Relaxed surfaces of BiPd7Mg4 (P4/nmm)

Miller indices refer to the conventional cell with roughly a = 4.1 Å, c = 23.4 Å. A slab's termination, or an adsorbate's site, needn't be the most stable one. Unless it was free, the lattice is the bulk crystal's, which may come from another functional.

A (001) slab (2 Bi, 8 Mg and 14 Pd atoms), relaxed in PBEsol:
24
Lattice="4.1325 0 0 0 4.1325 0 0 0 35.8541" pbc="T T F"
Bi 0 2.066 7.267
Pd 0 0 8.99
Pd 2.066 2.066 8.99
Pd 2.066 0 10.791
Mg 0 2.066 10.889
Pd 0 0 12.651
Pd 2.066 2.066 12.651
Mg 2.066 0 14.368
Mg 0 2.066 14.374
Pd 0 0 16.152
Pd 2.066 2.066 16.152
Mg 2.066 0 17.928
Mg 0 2.066 17.926
Pd 0 0 19.702
Pd 2.066 2.066 19.702
Mg 2.066 0 21.48
Mg 0 2.066 21.486
Pd 0 0 23.203
Pd 2.066 2.066 23.203
Mg 2.066 0 24.965
Pd 0 2.066 25.063
Pd 0 0 26.864
Pd 2.066 2.066 26.864
Bi 2.066 0 28.587
